Relaxed structures from a DFT study of H2O adsorbed on Ru/Si-terminated CsCl-type RuSi(110)

They can include metastable forms and reference structures, such as a clean host or a free molecule. Learned potentials proposed many of the starting structures, and made any amorphous part.

A slab (H2ORu32Si32), relaxed in rev-vdW-DF2 with the first 32 atoms held:
67
Lattice="10.1525 0 0 -3.3842 9.5719 0 0 0 22.5" pbc="T T F"
Ru 0.846 1.196 6
Si 3.384 1.196 6
Ru 5.922 1.196 6
Si 8.46 1.196 6
Si 0 3.59 6
Ru 2.538 3.59 6
Si 5.076 3.59 6
Ru 7.614 3.59 6
Ru -0.846 5.982 6
Si 1.692 5.982 6
Ru 4.23 5.982 6
Si 6.768 5.982 6
Si -1.692 8.375 6
Ru 0.846 8.375 6
Si 3.384 8.375 6
Ru 5.922 8.375 6
Si 0 0 8.072
Ru 2.538 0 8.072
Si 5.076 0 8.072
Ru 7.614 0 8.072
Ru -0.846 2.393 8.072
Si 1.692 2.393 8.072
Ru 4.23 2.393 8.072
Si 6.768 2.393 8.072
Si -1.692 4.786 8.072
Ru 0.846 4.786 8.072
Si 3.384 4.786 8.072
Ru 5.922 4.786 8.072
Ru -2.538 7.179 8.072
Si 0 7.179 8.072
Ru 2.538 7.179 8.072
Si 5.076 7.179 8.072
Ru 0.85 1.195 10.085
Ru 5.918 1.197 10.092
Ru 2.543 3.591 10.091
Ru 7.611 3.593 10.086
Ru -0.845 5.987 10.091
Ru 4.199 6.005 10.111
Ru 0.876 8.355 10.109
Ru 5.925 8.37 10.091
Si 3.382 1.196 10.183
Si 8.462 1.199 10.173
Si -0.002 3.587 10.175
Si 5.078 3.588 10.183
Si 1.688 5.98 10.203
Si 6.77 5.98 10.183
Si -1.692 8.376 10.183
Si 3.385 8.378 10.204
Ru 7.628 0.014 12.126
Ru 4.229 2.392 12.13
Ru 9.303 2.39 12.116
Ru 0.833 4.764 12.125
Ru 5.913 4.79 12.122
Ru -2.534 7.176 12.131
Ru -0.842 9.567 12.121
Si 5.081 0.027 12.239
Si 3.378 4.761 12.227
Si -0.019 7.166 12.241
Ru 2.531 7.183 12.205
Si 5.103 7.194 12.227
Si 0.011 0.009 12.287
Si 1.683 2.373 12.283
Si 6.771 2.405 12.288
Si 8.446 4.774 12.286
O 2.568 7.226 14.558
H 3.25 7.897 14.765
H 2.936 6.373 14.862

A slab (H2ORu32Si32), relaxed in rev-vdW-DF2 with the first 32 atoms held:
67
Lattice="10.1525 0 0 -3.3842 9.5719 0 0 0 22.5" pbc="T T F"
Ru 0.846 1.196 6
Si 3.384 1.196 6
Ru 5.922 1.196 6
Si 8.46 1.196 6
Si 0 3.59 6
Ru 2.538 3.59 6
Si 5.076 3.59 6
Ru 7.614 3.59 6
Ru -0.846 5.982 6
Si 1.692 5.982 6
Ru 4.23 5.982 6
Si 6.768 5.982 6
Si -1.692 8.375 6
Ru 0.846 8.375 6
Si 3.384 8.375 6
Ru 5.922 8.375 6
Si 0 0 8.072
Ru 2.538 0 8.072
Si 5.076 0 8.072
Ru 7.614 0 8.072
Ru -0.846 2.393 8.072
Si 1.692 2.393 8.072
Ru 4.23 2.393 8.072
Si 6.768 2.393 8.072
Si -1.692 4.786 8.072
Ru 0.846 4.786 8.072
Si 3.384 4.786 8.072
Ru 5.922 4.786 8.072
Ru -2.538 7.179 8.072
Si 0 7.179 8.072
Ru 2.538 7.179 8.072
Si 5.076 7.179 8.072
Ru 0.852 1.195 10.091
Ru 5.918 1.198 10.086
Ru 2.507 3.611 10.111
Ru 7.613 3.593 10.092
Ru -0.817 5.961 10.109
Ru 4.23 5.977 10.092
Ru 0.842 8.373 10.091
Ru 5.925 8.372 10.085
Si 3.387 1.195 10.183
Si 8.459 1.194 10.173
Si -0.003 3.588 10.203
Si 5.078 3.588 10.183
Si 1.693 5.987 10.203
Si 6.769 5.984 10.183
Si -1.693 8.375 10.183
Si 3.386 8.379 10.174
Ru 7.616 0.004 12.116
Ru 4.223 2.4 12.122
Ru 9.298 2.375 12.126
Ru 5.923 4.787 12.13
Ru -2.532 7.177 12.121
Ru 2.554 7.199 12.125
Ru -0.842 9.569 12.131
Si 1.687 2.363 12.227
Ru 0.84 4.791 12.204
Si 3.406 4.8 12.227
Si 8.437 4.772 12.24
Si 0.007 7.202 12.241
Si 5.083 0.018 12.286
Si 6.759 2.387 12.288
Si 5.092 7.194 12.283
Si 6.764 9.558 12.287
O 0.812 4.749 14.557
H 0.435 3.873 14.777
H 1.741 4.717 14.86

A slab (H2ORu32Si32), relaxed in rev-vdW-DF2 with the first 32 atoms held:
67
Lattice="10.1525 0 0 -3.3842 9.5719 0 0 0 22.5" pbc="T T F"
Ru 0.846 1.196 6
Si 3.384 1.196 6
Ru 5.922 1.196 6
Si 8.46 1.196 6
Si 0 3.59 6
Ru 2.538 3.59 6
Si 5.076 3.59 6
Ru 7.614 3.59 6
Ru -0.846 5.982 6
Si 1.692 5.982 6
Ru 4.23 5.982 6
Si 6.768 5.982 6
Si -1.692 8.375 6
Ru 0.846 8.375 6
Si 3.384 8.375 6
Ru 5.922 8.375 6
Si 0 0 8.072
Ru 2.538 0 8.072
Si 5.076 0 8.072
Ru 7.614 0 8.072
Ru -0.846 2.393 8.072
Si 1.692 2.393 8.072
Ru 4.23 2.393 8.072
Si 6.768 2.393 8.072
Si -1.692 4.786 8.072
Ru 0.846 4.786 8.072
Si 3.384 4.786 8.072
Ru 5.922 4.786 8.072
Ru -2.538 7.179 8.072
Si 0 7.179 8.072
Ru 2.538 7.179 8.072
Si 5.076 7.179 8.072
Ru 0.876 1.177 10.109
Ru 5.926 1.192 10.091
Ru 2.534 3.59 10.092
Ru 7.618 3.588 10.085
Ru -0.841 5.985 10.091
Ru 4.227 5.986 10.086
Ru 0.816 8.398 10.111
Ru 5.923 8.38 10.091
Si 3.385 1.199 10.203
Si 8.461 1.197 10.183
Si -0.002 3.589 10.183
Si 5.078 3.592 10.172
Si 1.694 5.982 10.183
Si 6.766 5.98 10.175
Si -1.696 8.373 10.203
Si 3.386 8.373 10.183
Ru -0.842 2.389 12.121
Ru 4.244 2.408 12.125
Ru 0.845 4.786 12.13
Ru 5.919 4.784 12.116
Ru 2.529 7.184 12.122
Ru 7.601 7.157 12.126
Ru 4.235 9.569 12.131
Ru 2.532 0.005 12.204
Si 5.104 0.015 12.226
Si 1.697 2.421 12.238
Si -0.006 7.155 12.228
Si 6.75 9.559 12.242
Si 6.78 2.403 12.288
Si 3.387 4.798 12.288
Si 8.452 4.767 12.283
Si 5.061 7.167 12.286
O 2.579 0.063 14.557
H 3.202 0.792 14.749
H -0.36 8.822 14.864
